Relaxed point defects in TaV3C (Pnma)

Each is one defect in a periodic cell, named by the atoms that it adds and removes. Nearby atoms may have rearranged, and its site needn't be the most stable one. Unless it was free, the lattice is the bulk crystal's, which may come from another functional.

One interstitial N atom (C16NTa16V48), relaxed in PBEsol with the lattice free:
81
Lattice="7.6882 6.0835 -0.0314 -7.6882 6.0835 0.0314 -0.0419 -6.0835 10.2241" pbc="T T T"
Ta 1.301 3.808 0.185
Ta -6.381 6.841 0.21
Ta 1.308 6.858 0.179
Ta 1.314 9.891 0.169
V -3.495 3.808 0.811
V 4.189 3.808 0.803
V -3.495 6.846 0.822
V 4.193 6.853 0.79
C 2.728 2.283 1.311
C -4.956 5.326 1.332
C 2.728 5.332 1.311
C 2.732 8.373 1.301
V -1.185 0.751 2.196
V -1.169 3.808 2.172
V -1.185 6.865 2.196
V -1.19 9.891 2.212
V 0.754 -0.763 2.36
V 0.759 2.275 2.357
V 0.759 5.34 2.357
V 0.754 8.378 2.36
V -3.089 2.283 2.703
V 4.595 2.286 2.686
V -3.089 5.332 2.703
V 4.595 5.329 2.686
V 2.654 0.759 2.861
V -5.038 3.808 2.872
V 2.654 3.808 2.86
V 2.654 6.857 2.861
C -1.075 2.271 3.716
C -1.075 5.345 3.716
C -1.11 -0.762 3.761
C -1.11 8.377 3.761
V 0.375 3.808 4.25
V 0.351 0.756 4.269
V -7.324 3.808 4.315
V 0.351 6.859 4.269
Ta -2.41 3.808 4.772
Ta -2.525 0.749 4.88
Ta 5.14 3.808 4.872
Ta -2.525 6.866 4.88
Ta 2.526 2.276 5.282
Ta 2.526 5.339 5.282
Ta 2.527 -0.777 5.356
Ta -5.161 2.309 5.387
V -0.386 -0.755 5.906
V -0.369 2.293 5.899
V 7.303 2.287 5.874
V -0.369 5.323 5.899
N -3.799 3.808 6.21
C 1.076 0.766 6.409
C 1.093 3.808 6.406
C 1.076 6.849 6.409
C 1.002 -2.276 6.479
V -2.696 -0.746 7.323
V 4.992 2.278 7.292
V -2.757 2.366 7.296
V -2.757 5.249 7.296
V -4.651 0.757 7.522
V 3.037 0.774 7.49
V 3.058 3.808 7.463
V 2.825 -2.276 7.736
V -0.826 -2.276 7.823
V -0.811 0.792 7.802
V -0.782 3.808 7.824
V -0.811 6.823 7.802
V 1.079 -3.848 8.003
V 1.079 -0.704 8.003
V 1.15 2.289 7.965
V 1.15 5.326 7.965
C 4.914 0.748 8.831
C -2.779 -2.276 8.874
C -2.774 0.784 8.862
C -2.759 3.808 8.94
V -4.229 -0.751 9.399
V 3.464 -0.728 9.408
V -4.224 2.26 9.44
V 3.459 2.282 9.367
Ta -1.356 -3.802 10
Ta -1.356 -0.75 10
Ta 6.337 -0.76 9.973
Ta -1.351 2.291 10.005
